Relaxed structures from a DFT study of cyclo[CH2CH2CH2CH2CH] adsorbed on Si-terminated Mo3Si(110)

They can include metastable forms and reference structures, such as a clean host or a free molecule. Learned potentials proposed many of the starting structures, and made any amorphous part.

A slab (C5H9Mo48Si24), relaxed in rev-vdW-DF2 with the first 32 atoms held:
86
Lattice="11.9807 0 0 -3.9936 11.2955 0 0 0 25" pbc="T T F"
Si 5.99 0 6
Si 9.984 1.412 6
Si 1.997 2.824 6
Si 5.99 4.236 6
Si -1.997 5.648 6
Si 1.997 7.06 6
Si 5.99 8.472 6
Si -1.997 9.884 6
Mo 0.499 0.706 6.865
Mo 3.494 0.706 6.865
Mo -0.499 3.53 6.865
Mo 8.486 3.53 6.865
Mo 4.493 6.354 6.865
Mo 7.488 6.354 6.865
Mo 0.499 9.178 6.865
Mo 3.494 9.178 6.865
Mo 7.987 0.706 7.729
Mo 5.99 2.118 7.729
Mo 3.994 3.53 7.729
Mo 1.997 4.942 7.729
Mo 0 6.354 7.729
Mo -1.997 7.766 7.729
Mo 7.987 9.178 7.729
Mo 5.99 10.589 7.729
Mo 1.498 2.118 8.594
Mo 10.483 2.118 8.594
Mo 6.489 4.942 8.594
Mo 9.485 4.942 8.594
Mo 2.496 7.766 8.594
Mo 5.491 7.766 8.594
Mo -1.498 10.589 8.594
Mo 1.498 10.589 8.594
Si 0.011 0.012 9.434
Si 3.992 1.412 9.45
Si 7.999 2.836 9.434
Si -0.013 4.223 9.438
Si 3.999 5.66 9.442
Si 7.98 7.05 9.434
Si 0.008 8.484 9.437
Si 3.987 9.866 9.436
Mo 9.431 0.616 10.316
Mo 6.555 0.778 10.305
Mo 2.546 3.618 10.311
Mo 1.436 6.271 10.317
Mo -1.44 6.441 10.319
Mo -2.556 9.092 10.322
Mo 6.553 9.261 10.315
Mo 5.445 3.468 10.352
Mo 7.985 4.952 11.146
Mo 1.99 0.701 11.16
Mo -0.001 2.117 11.16
Mo 9.978 3.529 11.159
Mo 5.998 6.356 11.152
Mo 3.995 7.762 11.16
Mo 1.996 9.179 11.161
Mo -0.002 10.583 11.162
Mo 4.434 2.037 12.048
Mo 7.533 2.176 12.06
Mo 0.448 4.87 12.099
Mo 3.548 5.009 12.104
Mo 8.436 7.699 12.113
Mo -0.46 7.824 12.112
Mo 4.442 10.524 12.106
Mo 7.532 10.653 12.105
Si 6.034 0.074 12.689
Si 9.934 1.349 12.682
Si 2.05 2.892 12.686
Si -1.955 5.705 12.685
Si 1.945 6.995 12.678
Si 6.029 8.543 12.678
Si -2.045 9.816 12.692
Si 6.001 4.234 12.825
H 3.659 5.136 14.399
H 7.046 6.421 14.538
C 6.299 4.346 14.749
H 4.792 7.142 14.9
H 7.176 3.706 14.951
H 4.579 2.974 15.085
C 6.507 5.785 15.262
C 4.14 5.112 15.418
C 5.043 3.885 15.502
C 5.083 6.321 15.574
H 3.291 5.105 16.117
H 7.12 5.762 16.178
H 5.295 3.675 16.558
H 5.035 6.719 16.599

A slab (C5H9Mo48Si24), relaxed in rev-vdW-DF2 with the first 32 atoms held:
86
Lattice="11.9807 0 0 -3.9936 11.2955 0 0 0 25" pbc="T T F"
Si 5.99 0 6
Si 9.984 1.412 6
Si 1.997 2.824 6
Si 5.99 4.236 6
Si -1.997 5.648 6
Si 1.997 7.06 6
Si 5.99 8.472 6
Si -1.997 9.884 6
Mo 0.499 0.706 6.865
Mo 3.494 0.706 6.865
Mo -0.499 3.53 6.865
Mo 8.486 3.53 6.865
Mo 4.493 6.354 6.865
Mo 7.488 6.354 6.865
Mo 0.499 9.178 6.865
Mo 3.494 9.178 6.865
Mo 7.987 0.706 7.729
Mo 5.99 2.118 7.729
Mo 3.994 3.53 7.729
Mo 1.997 4.942 7.729
Mo 0 6.354 7.729
Mo -1.997 7.766 7.729
Mo 7.987 9.178 7.729
Mo 5.99 10.589 7.729
Mo 1.498 2.118 8.594
Mo 10.483 2.118 8.594
Mo 6.489 4.942 8.594
Mo 9.485 4.942 8.594
Mo 2.496 7.766 8.594
Mo 5.491 7.766 8.594
Mo -1.498 10.589 8.594
Mo 1.498 10.589 8.594
Si 0.011 0.01 9.437
Si 3.98 1.4 9.436
Si 7.994 2.84 9.435
Si -0.007 4.226 9.433
Si 4.001 5.661 9.436
Si 7.981 7.042 9.438
Si 0.009 8.483 9.436
Si 3.994 9.883 9.453
Mo 6.538 0.791 10.304
Mo 5.423 3.449 10.316
Mo 2.553 3.617 10.319
Mo 1.438 6.269 10.322
Mo -1.435 6.436 10.319
Mo -2.553 9.091 10.317
Mo 6.555 9.249 10.306
Mo 9.445 0.642 10.351
Mo -0.001 2.128 11.146
Mo 9.992 3.533 11.149
Mo 1.994 0.708 11.159
Mo 7.986 4.939 11.16
Mo 5.989 6.353 11.161
Mo 3.992 7.76 11.163
Mo 1.992 9.174 11.162
Mo 0.001 10.591 11.161
Mo 4.444 2.052 12.105
Mo 7.528 2.178 12.07
Mo 0.452 4.875 12.11
Mo 3.537 5.003 12.109
Mo 8.437 7.692 12.102
Mo -0.455 7.823 12.11
Mo 4.443 10.52 12.062
Mo 7.541 10.657 12.079
Si 6.042 0.069 12.683
Si 2.036 2.882 12.689
Si 5.946 4.168 12.684
Si -1.956 5.707 12.689
Si 1.95 6.993 12.693
Si 6.04 8.547 12.687
Si -2.04 9.814 12.678
Si 9.97 1.43 12.817
H 7.58 11.07 14.316
C 10.304 1.574 14.713
H 10.792 2.551 14.855
H 4.546 10.727 14.897
H 8.118 1.847 15.026
C 11.209 0.402 15.177
C 9.008 1.444 15.545
H 0.157 0.75 15.655
C 4.907 11.238 15.814
H 6.526 9.74 15.937
C 6.353 10.815 16.103
H 9.103 1.997 16.496
H 4.205 10.984 16.622
H 6.601 11.029 17.155

A slab (C5H9Mo48Si24), relaxed in rev-vdW-DF2 with the first 32 atoms held:
86
Lattice="11.9807 0 0 -3.9936 11.2955 0 0 0 25" pbc="T T F"
Si 5.99 0 6
Si 9.984 1.412 6
Si 1.997 2.824 6
Si 5.99 4.236 6
Si -1.997 5.648 6
Si 1.997 7.06 6
Si 5.99 8.472 6
Si -1.997 9.884 6
Mo 0.499 0.706 6.865
Mo 3.494 0.706 6.865
Mo -0.499 3.53 6.865
Mo 8.486 3.53 6.865
Mo 4.493 6.354 6.865
Mo 7.488 6.354 6.865
Mo 0.499 9.178 6.865
Mo 3.494 9.178 6.865
Mo 7.987 0.706 7.729
Mo 5.99 2.118 7.729
Mo 3.994 3.53 7.729
Mo 1.997 4.942 7.729
Mo 0 6.354 7.729
Mo -1.997 7.766 7.729
Mo 7.987 9.178 7.729
Mo 5.99 10.589 7.729
Mo 1.498 2.118 8.594
Mo 10.483 2.118 8.594
Mo 6.489 4.942 8.594
Mo 9.485 4.942 8.594
Mo 2.496 7.766 8.594
Mo 5.491 7.766 8.594
Mo -1.498 10.589 8.594
Mo 1.498 10.589 8.594
Si 0.014 0.012 9.436
Si 3.982 1.402 9.437
Si -0.009 4.224 9.436
Si 4 5.665 9.438
Si 7.98 7.046 9.436
Si 0.007 8.481 9.433
Si 3.986 9.868 9.435
Si 7.987 2.824 9.453
Mo 9.436 0.621 10.304
Mo 5.426 3.459 10.306
Mo 2.553 3.616 10.317
Mo 1.435 6.272 10.319
Mo -1.438 6.438 10.322
Mo -2.553 9.091 10.319
Mo 6.558 9.259 10.316
Mo 6.529 0.77 10.351
Mo 1.989 9.174 11.149
Mo 0 10.58 11.146
Mo 1.999 0.704 11.159
Mo -0.001 2.117 11.161
Mo 9.989 3.534 11.162
Mo 7.989 4.947 11.163
Mo 5.992 6.355 11.161
Mo 3.994 7.769 11.16
Mo 4.439 2.051 12.078
Mo 7.537 2.188 12.062
Mo 0.455 4.884 12.11
Mo 3.544 5.015 12.102
Mo 8.443 7.705 12.109
Mo -0.452 7.832 12.11
Mo 4.452 10.529 12.07
Mo 7.537 10.656 12.105
Si 9.932 1.343 12.683
Si 2.04 2.893 12.678
Si 5.94 4.161 12.687
Si -1.95 5.714 12.693
Si 1.956 7 12.689
Si 6.034 8.54 12.684
Si -2.037 9.825 12.689
Si 2.009 11.277 12.816
H 4.399 1.642 14.316
C 1.673 11.136 14.713
H 7.447 1.969 14.882
H 1.18 10.161 14.854
H 3.857 10.846 15.024
C 4.769 1.018 15.177
C 2.97 11.259 15.542
H 3.844 0.674 15.665
C 7.084 1.466 15.803
H 5.477 2.977 15.916
C 5.642 1.902 16.092
H 2.872 10.712 16.496
H 7.789 1.718 16.608
H 5.395 1.701 17.147

A slab (C5H9Mo48Si24), relaxed in rev-vdW-DF2 with the first 32 atoms held:
86
Lattice="11.9807 0 0 -3.9936 11.2955 0 0 0 25" pbc="T T F"
Si 5.99 0 6
Si 9.984 1.412 6
Si 1.997 2.824 6
Si 5.99 4.236 6
Si -1.997 5.648 6
Si 1.997 7.06 6
Si 5.99 8.472 6
Si -1.997 9.884 6
Mo 0.499 0.706 6.865
Mo 3.494 0.706 6.865
Mo -0.499 3.53 6.865
Mo 8.486 3.53 6.865
Mo 4.493 6.354 6.865
Mo 7.488 6.354 6.865
Mo 0.499 9.178 6.865
Mo 3.494 9.178 6.865
Mo 7.987 0.706 7.729
Mo 5.99 2.118 7.729
Mo 3.994 3.53 7.729
Mo 1.997 4.942 7.729
Mo 0 6.354 7.729
Mo -1.997 7.766 7.729
Mo 7.987 9.178 7.729
Mo 5.99 10.589 7.729
Mo 1.498 2.118 8.594
Mo 10.483 2.118 8.594
Mo 6.489 4.942 8.594
Mo 9.485 4.942 8.594
Mo 2.496 7.766 8.594
Mo 5.491 7.766 8.594
Mo -1.498 10.589 8.594
Mo 1.498 10.589 8.594
Si 0.012 0.012 9.434
Si 3.979 1.4 9.437
Si 7.995 2.84 9.434
Si -0.007 4.227 9.436
Si 4.001 5.662 9.437
Si 7.981 7.042 9.438
Si 0.012 8.484 9.437
Si 3.994 9.884 9.453
Mo 6.538 0.791 10.305
Mo 5.424 3.449 10.316
Mo 2.552 3.617 10.317
Mo 1.437 6.267 10.326
Mo -1.433 6.436 10.315
Mo -2.55 9.088 10.315
Mo 6.554 9.252 10.306
Mo 9.443 0.646 10.357
Mo -0.003 2.128 11.148
Mo 1.992 0.706 11.158
Mo 9.994 3.532 11.15
Mo 7.988 4.938 11.158
Mo 5.99 6.355 11.162
Mo 3.993 7.761 11.164
Mo 1.993 9.175 11.164
Mo 0.001 10.591 11.162
Mo 4.451 2.05 12.106
Mo 7.535 2.176 12.065
Mo 0.449 4.869 12.124
Mo 3.541 5.003 12.107
Mo 8.436 7.704 12.106
Mo -0.457 7.828 12.106
Mo 4.442 10.517 12.057
Mo 7.526 10.655 12.065
Si 6.046 0.066 12.688
Si 2.051 2.88 12.678
Si 5.951 4.168 12.682
Si -1.961 5.72 12.675
Si 1.947 6.99 12.694
Si 6.034 8.547 12.689
Si -2.047 9.822 12.68
Si 9.981 1.42 12.854
H 0.34 1.103 14.413
H 9.376 3.708 14.597
H -0.157 3.948 14.586
C 10.205 1.644 14.771
H 9.449 0.957 15.184
C -0.349 1.25 15.264
C 9.963 3.085 15.293
C -0.617 3.641 15.553
H 11.621 0.304 15.826
C 0.145 2.438 16.115
H 1.239 2.56 16.074
H 9.399 3.047 16.241
H -0.608 4.524 16.209
H -0.132 2.293 17.172

A slab (C5H9Mo48Si24), relaxed in rev-vdW-DF2 with the first 32 atoms held:
86
Lattice="11.9807 0 0 -3.9936 11.2955 0 0 0 25" pbc="T T F"
Si 5.99 0 6
Si 9.984 1.412 6
Si 1.997 2.824 6
Si 5.99 4.236 6
Si -1.997 5.648 6
Si 1.997 7.06 6
Si 5.99 8.472 6
Si -1.997 9.884 6
Mo 0.499 0.706 6.865
Mo 3.494 0.706 6.865
Mo -0.499 3.53 6.865
Mo 8.486 3.53 6.865
Mo 4.493 6.354 6.865
Mo 7.488 6.354 6.865
Mo 0.499 9.178 6.865
Mo 3.494 9.178 6.865
Mo 7.987 0.706 7.729
Mo 5.99 2.118 7.729
Mo 3.994 3.53 7.729
Mo 1.997 4.942 7.729
Mo 0 6.354 7.729
Mo -1.997 7.766 7.729
Mo 7.987 9.178 7.729
Mo 5.99 10.589 7.729
Mo 1.498 2.118 8.594
Mo 10.483 2.118 8.594
Mo 6.489 4.942 8.594
Mo 9.485 4.942 8.594
Mo 2.496 7.766 8.594
Mo 5.491 7.766 8.594
Mo -1.498 10.589 8.594
Mo 1.498 10.589 8.594
Si 0.009 0.011 9.436
Si 3.994 1.411 9.45
Si 7.997 2.834 9.441
Si -0.015 4.225 9.436
Si 4.002 5.663 9.434
Si 7.98 7.049 9.435
Si 0.008 8.486 9.435
Si 3.986 9.866 9.438
Mo 9.427 0.619 10.314
Mo 6.555 0.781 10.311
Mo 2.542 3.616 10.303
Mo 1.429 6.274 10.316
Mo -1.441 6.441 10.316
Mo -2.556 9.092 10.322
Mo 6.552 9.26 10.319
Mo 5.449 3.466 10.352
Mo 1.991 0.701 11.161
Mo 0.002 2.118 11.159
Mo 9.98 3.531 11.16
Mo 7.985 4.95 11.156
Mo 6.001 6.355 11.15
Mo 3.995 7.761 11.159
Mo 1.997 9.178 11.162
Mo -0.001 10.582 11.162
Mo 4.43 2.034 12.049
Mo 7.541 2.194 12.092
Mo 0.454 4.875 12.105
Mo 3.536 5.004 12.057
Mo 8.441 7.698 12.111
Mo -0.454 7.828 12.107
Mo 4.445 10.52 12.101
Mo 7.533 10.645 12.111
Si 6.038 0.079 12.691
Si 9.947 1.338 12.67
Si 2.049 2.891 12.685
Si -1.945 5.709 12.682
Si 1.954 6.992 12.683
Si 6.032 8.531 12.688
Si -2.043 9.816 12.692
Si 5.978 4.237 12.831
H 7.965 2.582 14.363
H 8.175 5.027 14.678
H 4.66 2.724 14.819
C 6.029 4.467 14.77
H 5.511 5.42 14.965
C 7.468 4.464 15.307
C 7.784 2.975 15.401
C 5.353 3.27 15.488
H 6.373 1.308 15.655
C 6.506 2.353 15.975
H 8.7 2.732 15.961
H 4.739 3.625 16.331
H 7.496 4.911 16.318
H 6.558 2.35 17.074
